Relaxed structures: amorphous Al34Hf33Si33 oxide

A learned potential made each cell by melting and quenching, and DFT then relaxed it at 0 K.

A cell of the glass, with its volume free (Al12Hf12O66Si12), relaxed in r2SCAN+rVV10:
102
Lattice="10.7865 0 0 0 10.7865 0 0 0 10.7865" pbc="T T T"
O 1.35 9.662 0.132
O 0.328 1.818 0.217
Hf 0.601 3.885 0.233
O 4.929 3.896 0.328
O 9.342 3.919 0.345
O 2.953 7.805 0.33
Hf 0.867 7.321 0.521
O 6.213 0.113 0.655
Si 4.651 0.363 0.836
Al 8.52 8.967 1.033
Hf 10.745 10.763 0.993
O 7.647 2.513 1.249
O 10.205 8.594 1.316
O 0.073 5.607 1.448
O 3.837 9.86 1.472
O 2.532 3.185 1.555
Si 4.248 3.263 1.589
Al 6.561 6.581 1.551
O 4.878 7.044 1.634
O 8.746 10.666 1.588
Al 7.309 0.899 1.778
O 4.462 1.663 1.756
O 7.618 7.899 2.08
O 7.219 5.201 2.243
O 1.241 0.822 2.448
Hf 8.887 4.314 2.388
O 0.308 3.45 2.617
O 1.781 7.166 2.614
Hf 3.533 8.189 2.62
Si 1.601 2.477 2.744
O 4.707 4.01 2.941
O 6.681 0.907 3.354
Hf 0.799 5.566 3.469
O 9.546 5.929 3.645
O 8.728 3.155 3.908
O 2.447 4.573 3.886
O 4.784 8.695 4.029
Al 1.628 0.283 4.137
Hf 8.41 7.577 4.129
O 2.128 2.054 4.242
O 10.394 8.776 4.23
Si 4.007 4.662 4.254
O 2.116 9.355 4.252
O 4.225 6.283 4.398
O 7.933 9.614 4.488
Si 7.166 0.28 4.707
O 6.663 7.036 4.798
Si 5.144 7.497 5.069
Si 0.975 8.407 5.062
O 0.322 0.653 5.214
O 1.176 6.787 5.222
O 8.419 0.973 5.502
O 0.373 4.187 5.468
O 4.504 3.875 5.56
O 5.914 0.173 5.722
Al 0.878 2.427 5.807
Hf 8.74 3.313 5.83
Hf 9.598 10.096 5.763
O 8.95 7.858 6.074
O 8.381 5.223 6.234
O 6.88 2.956 6.267
O 0.715 9.062 6.537
Al 0.836 5.524 6.614
O 4.686 7.853 6.566
O 2.238 2.239 6.843
Si 5.476 3.473 6.797
O 10.179 2.314 6.934
Si 8.836 6.535 7.078
Si 5.645 0.464 7.272
O 5.003 1.999 7.529
O 10.343 6.207 7.521
O 2.245 5.364 7.603
O 4.226 10.514 7.61
O 9.444 10.212 7.739
O 5.38 4.538 7.944
Al 4.126 8.764 7.912
O 7.759 6.975 8.188
O 6.798 10.775 8.253
Hf 3.072 1.577 8.397
O 1.337 0.54 8.648
Hf 0.528 9.354 8.641
O 2.594 8.894 8.757
Hf 10.492 1.734 8.865
O 0.18 3.584 9.127
Si 2.689 4.967 9.081
Al 8.289 10.537 9.152
O 2.897 3.35 9.336
Al 6.867 7.755 9.385
O 5.119 8.307 9.372
O 8.525 1.672 9.607
O 4.06 5.74 9.581
O 0.057 7.738 9.591
O 7.178 3.896 9.68
Al 5.642 4.69 9.68
O 9.982 10.513 9.929
O 3.785 0.366 10.213
O 7.843 9.019 10.16
O 1.678 5.483 10.291
Al 2.994 9.502 10.445
Si 8.102 2.983 10.54
O 6.335 6.431 10.525
Al 4.489 7.065 10.616

A cell of the glass, with its volume free (Al12Hf12O66Si12), relaxed in r2SCAN+rVV10:
102
Lattice="10.7209 0 0 0 10.7209 0 0 0 10.7209" pbc="T T T"
O 9.422 10.589 0.01
O 9.826 3.492 0.108
O 10.616 6.005 0.223
Al 0.461 2.333 0.483
O 3.502 5.044 0.511
O 6.46 5.745 0.527
Hf 4.618 6.692 0.584
O 1.923 3.157 0.969
O 9.599 8.088 1.235
O 7.826 1.694 1.267
O 3.578 8.314 1.308
O 7.474 9.994 1.318
Si 8.842 0.407 1.41
Hf 5.446 9.672 1.407
Al 6.252 2.455 1.615
O 10.142 1.627 1.731
Al 8.967 3.11 1.709
O 7.325 3.866 1.958
O 6.355 7.829 1.98
Hf 10.519 6.431 2.263
O 4.657 3.159 2.411
O 1.854 6.139 2.406
O 5.45 0.925 2.465
O 4.577 6.074 2.535
Hf 2.884 4.42 2.587
Hf 6.64 5.674 2.618
Hf 8.153 8.533 2.626
O 9.86 4.31 2.71
O 8.443 6.507 2.82
O 0.688 8.182 2.996
O 9.273 10.435 2.99
Hf 2.787 7.918 3.185
O 4.621 9.047 3.385
Si 4.553 1.892 3.459
O 1.341 3.703 3.74
O 6.997 9.936 3.866
O 3.15 1.442 3.992
O 7.961 2.102 4.066
Si 10.648 4.264 4.176
O 2.167 9.753 4.161
O 3.651 4.523 4.441
O 6.847 4.708 4.376
O 10.626 5.92 4.408
Hf 0.188 9.53 4.382
Al 8.255 0.405 4.539
O 9.163 8.354 4.506
Si 5.63 9.387 4.588
O 5.523 2.336 4.741
Si 6.97 3.186 4.77
O 2.977 7.038 4.982
Al 3.072 0.198 5.245
O 9.949 0.418 5.424
O 9.815 3.694 5.445
O 4.829 10.569 5.38
Al 9.863 7.065 5.494
Si 3.22 5.54 5.574
O 6.149 8.345 5.688
O 0.377 8.259 6.075
O 7.382 0.186 6.16
O 7.088 3.096 6.41
O 1.861 5.022 6.378
O 4.462 5.586 6.648
Hf 5.748 1.344 6.685
O 8.897 6.178 6.695
O 2.244 10.227 6.652
O 3.775 1.562 6.837
Si 10.396 1.044 6.893
O 1.047 1.887 6.886
Al 6.957 9.345 6.911
Hf 8.871 3.794 7.181
O 9.269 1.929 7.62
O 8.381 8.641 7.58
Hf 1.473 8.676 7.756
Si 1.341 5.157 7.907
Si 5.053 6.37 7.891
O 6.623 6.782 7.859
Si 8.206 7.08 7.887
O 0.05 10.478 7.892
O 5.644 9.96 7.953
Hf 2.387 1.109 8.141
O 4.142 7.731 8.121
O 10.492 4.668 8.235
O 1.416 6.746 8.234
O 6.061 1.869 8.53
O 2.151 4.177 8.856
Si 4.573 9.154 8.894
O 3.102 9.901 8.953
O 7.985 4.42 9.062
O 5.04 5.402 9.198
O 8.984 6.786 9.293
O 3.615 2.206 9.578
O 0.476 8.807 9.613
Al 10.693 10.524 9.664
Si 5.171 1.759 9.838
Al 9.629 4.951 9.829
O 1.001 1.221 9.895
Al 6.447 4.573 9.947
O 5.28 8.553 10.245
Al 2.889 3.714 10.313
Al 10.126 7.637 10.365
O 5.181 0.409 10.672
O 5.788 3.041 10.689

A cell of the glass, with its volume free (Al12Hf11O62Si11), relaxed in r2SCAN+rVV10:
96
Lattice="10.4889 0 0 0 10.4889 0 0 0 10.4889" pbc="T T T"
O 5.537 1.138 0.091
Al 6.216 7.935 0.122
O 7.051 4.058 0.24
O 0.534 4.597 0.25
Hf 2.539 8.315 0.453
Al 9.964 5.947 0.596
O 4.688 8.653 0.636
O 0.804 10.2 0.696
O 9.708 1.994 0.767
Al 5.952 2.9 0.846
O 0.744 7.201 0.836
Si 1.837 0.929 1.07
O 3.131 10.463 1.108
Al 4.831 10.348 1.172
O 8.29 10.486 1.326
O 7.378 8.019 1.362
O 4.638 5.69 1.727
Si 8.732 1.541 2.004
O 7.322 2.34 2.179
O 9.397 5.871 2.217
Si 8.115 9.092 2.257
O 5.014 3.171 2.373
O 1.694 1.675 2.49
O 2.476 8.105 2.517
O 5.602 0.092 2.634
O 2.532 4.243 2.569
Si 4.131 4.543 2.724
O 9.601 8.713 2.7
Hf 0.459 7.374 2.913
O 0.012 3.599 3.095
Si 1.552 3.115 3.254
O 9.423 1.154 3.367
Si 9.629 4.893 3.529
O 7.363 9.222 3.72
Hf 6.275 2.801 4.091
Si 2.845 8.521 4.071
O 8.224 4.458 4.219
O 4.53 4.702 4.293
O 0.195 5.911 4.261
O 3.488 9.982 4.356
O 1.262 8.444 4.515
Hf 5.63 10.369 4.532
O 3.817 7.412 4.646
O 7.152 1.17 4.757
O 2.017 2.845 4.764
O 4.684 1.673 4.867
O 8.221 7.096 4.92
Al 9.4 0.953 5.09
Si 7.952 8.633 5.172
O 0.673 0.504 5.438
Hf 2.62 1.125 5.534
O 9.174 9.632 5.583
O 6.458 3.72 5.868
Hf 3.929 5.858 5.902
O 6.589 9.045 6.033
Al 0.543 9.254 5.95
Hf 7.829 5.471 6.062
O 9.093 2.143 6.287
O 1.987 5.766 6.295
O 5.887 6.282 6.31
O 2.253 9.503 6.623
O 9.723 5.23 6.657
O 0.005 7.735 6.738
Si 0.542 6.169 6.815
O 2.985 1.545 7.386
Si 5.829 3.691 7.359
O 4.313 4.308 7.436
O 3.919 7.485 7.424
O 7.93 7.132 7.547
Hf 6.016 7.771 7.684
Si 3.291 8.984 7.726
O 4.748 9.801 7.731
Al 9.217 2.102 7.951
O 5.589 2.236 8.028
O 7.054 4.556 7.992
O 0.593 6.359 8.517
Al 9.443 7.317 8.459
O 1.769 3.933 8.677
Hf 6.163 0.453 8.787
O 8.063 0.938 8.76
O 0.098 1.384 8.846
Hf 3.32 2.816 8.81
O 9.318 3.517 8.998
O 9.651 8.839 9.223
O 2.575 9.063 9.153
O 6.685 9.037 9.292
Al 8.012 4.609 9.458
Al 1.618 5.425 9.575
O 5.722 6.595 9.59
O 8.809 6.169 9.81
Al 0.308 2.949 9.947
Hf 9.642 0.055 10.021
O 4.517 3.74 10.236
O 3.009 6.335 10.155
O 1.99 2.096 10.421
Al 4.598 5.515 10.468

A cell of the glass, with its volume free (Al12Hf12O66Si12), relaxed in r2SCAN+rVV10:
102
Lattice="10.6342 0 0 0 10.6342 0 0 0 10.6342" pbc="T T T"
Hf 10.616 2.256 0.105
O 9.627 5.788 0.087
O 5.539 2.606 0.224
O 1.254 3.986 0.192
Si 2.931 7.58 0.292
O 1.525 6.8 0.447
Al 7.25 1.97 0.534
Hf 7.055 9.152 0.524
Al 9.996 10.099 0.647
Si 4.747 5.37 0.727
Al 7.837 5.641 0.745
O 0.81 0.545 1.001
O 3.422 1.443 0.981
O 4.21 6.881 1.01
O 7.429 7.327 0.981
O 6.209 5.025 1.313
O 2.901 8.976 1.263
Al 2.415 0.076 1.404
O 3.785 4.335 1.543
Hf 0.216 5.08 1.556
O 0.017 8.702 1.61
O 8.634 0.011 1.74
O 5.803 9.67 1.966
O 0.195 3.004 2.142
O 8.81 4.77 2.158
O 6.997 2.385 2.263
Hf 4.971 2.96 2.316
O 1.247 5.524 3.146
Si 10.539 8.486 3.198
Al 3.099 8.713 3.17
O 2.496 10.483 3.167
Si 8.752 0.148 3.391
O 3.887 2.014 3.64
O 9.399 7.361 3.561
Al 6.052 9.357 3.632
O 9.255 1.697 3.691
Si 0.014 2.569 3.699
Hf 7.83 3.706 3.697
O 5.756 4.127 3.733
O 3.542 7.015 3.705
O 1.425 8.033 3.74
O 6.531 7.64 3.914
O 10.047 9.891 3.86
O 7.401 10.358 4.122
Si 2.74 1.096 4.229
Si 2.101 6.319 4.234
O 1.309 1.865 4.328
O 4.415 9.258 4.365
O 7.635 5.581 4.545
Hf 5.318 5.906 4.475
Si 8.048 7.153 4.476
O 10.123 3.854 4.553
O 3.2 5.033 4.857
O 7.379 2.625 5.339
O 3.193 0.478 5.655
O 1.195 6.293 5.696
O 8.215 7.916 5.84
Al 0.133 4.74 5.967
Al 3.698 9.33 6.013
Si 3.087 4.286 6.305
O 5.461 5.42 6.265
O 1.898 9.063 6.446
O 3.98 2.986 6.471
O 1.514 3.815 6.642
O 3.919 7.669 6.752
Si 7.122 2.326 6.867
O 9.467 4.786 7.065
O 10.25 10.399 7.166
O 5.974 1.308 7.362
O 4.668 9.88 7.413
Hf 3.79 1.282 7.501
Hf 2.089 7.219 7.512
Al 7.858 8.13 7.506
O 3.198 5.29 7.611
Si 1.068 9.954 7.599
O 8.487 1.933 7.729
O 6.874 3.7 7.724
O 7.652 9.859 7.925
O 6.29 7.32 7.962
O 2.033 0.504 8.108
Hf 5.866 5.376 8.249
Al 9.034 0.311 8.282
O 9.104 7.257 8.291
Al 4.807 8.303 8.337
Hf 8.774 3.927 8.636
O 0.93 6.005 8.643
O 0.981 8.683 8.682
Al 6.157 10.614 8.712
O 0.082 3.091 8.868
Hf 1.755 4.215 8.886
O 3.276 2.757 9.177
O 3.333 7.773 9.313
O 4.574 0.698 9.356
O 7.449 5.194 9.574
O 5.74 9.076 9.654
O 9.914 0.61 9.797
O 4.598 5.186 9.759
Hf 10.259 7.447 9.765
O 7.144 0.561 10.142
Si 4.177 1.938 10.273
O 9.053 8.976 10.301
O 8.695 2.88 10.629

A cell of the glass, with its volume free (Al12Hf11O62Si11), relaxed in r2SCAN+rVV10:
96
Lattice="10.4641 0 0 0 10.4641 0 0 0 10.4641" pbc="T T T"
Si 9.135 2.74 0.349
Si 1.965 5.9 0.32
O 8.119 1.452 0.527
O 5.573 3.26 0.491
O 0.96 4.647 0.517
Al 6.247 8.499 0.548
Hf 2.025 3.01 0.83
Al 8.73 6.76 1.128
Si 3.546 9.773 1.085
Hf 6.004 1.451 1.238
O 6.883 6.894 1.246
O 4.516 8.444 1.192
Hf 8.723 10.046 1.328
O 0.206 10.317 1.274
O 4.118 0.748 1.453
O 6.613 9.931 1.612
O 2.122 6.675 1.684
O 9.5 3.057 1.893
O 8.977 8.181 2.171
O 2.556 9.246 2.284
O 1.652 1.827 2.437
O 3.129 3.736 2.4
O 8.979 5.599 2.367
O 4.669 6.29 2.527
Al 3.359 7.531 2.486
Si 6.312 6.29 2.646
Hf 1.065 0.028 3.029
O 6.52 1.906 3.029
Si 9.494 4.236 3.007
Al 4.507 4.556 3.039
O 6.294 4.718 3.128
O 9.502 10.336 3.595
O 0.463 4.303 3.708
O 7.011 6.993 3.916
Hf 2.039 3.12 4.186
O 8.477 3.817 4.24
Hf 9.024 7.938 4.178
O 3.101 7.258 4.254
O 0.599 8.242 4.253
Al 7.319 2.452 4.437
O 0.54 1.578 4.654
O 3.904 4.313 4.685
O 2.462 9.834 4.914
Si 9.664 0.717 5.037
Si 2.045 8.263 4.998
O 3.378 1.855 5.136
O 9.096 6.217 5.199
O 7.852 9.178 5.174
Hf 7.145 5.276 5.293
O 8.311 1.436 5.425
O 5.208 9.7 5.418
O 6.229 3.368 5.451
O 1.728 4.51 5.85
Al 3.781 0.214 5.873
Al 4.57 2.99 5.965
Si 6.563 9.268 6.098
O 10.203 10.092 6.131
Hf 3.362 5.707 6.217
O 5.45 5.939 6.173
Hf 10.195 4.763 6.363
O 2.207 7.596 6.483
O 4.936 1.45 6.883
O 8.129 4.718 6.988
O 6.646 7.918 7.036
O 3.998 3.996 7.345
O 10.272 3.075 7.529
O 3.453 9.979 7.54
O 6.89 10.278 7.527
O 0.166 6.086 7.586
Si 10.039 9.733 7.684
Al 5.662 6.7 7.95
O 9.013 8.49 7.916
O 3.896 6.69 8.038
Si 6.029 1.164 8.052
O 1.704 1.249 8.184
O 6.732 2.562 8.343
O 0.805 8.896 8.341
Hf 2.75 8.316 8.403
O 9.65 0.628 8.46
Si 0.279 1.881 8.483
Al 7.56 4.103 8.522
Al 7.388 8.748 8.575
O 6.177 5.213 8.813
Al 10.373 7.273 8.809
Al 3.277 0.781 8.92
O 5.925 7.977 9.319
O 5.181 0.738 9.368
Hf 4.605 3.966 9.388
O 1.614 6.98 9.612
O 3.192 2.411 9.802
O 8.524 3.906 9.941
O 9.332 6.778 10.046
O 2.934 9.792 10.03
O 0.158 2.291 10.134
O 7.925 9.122 10.214
O 3.342 5.07 10.379
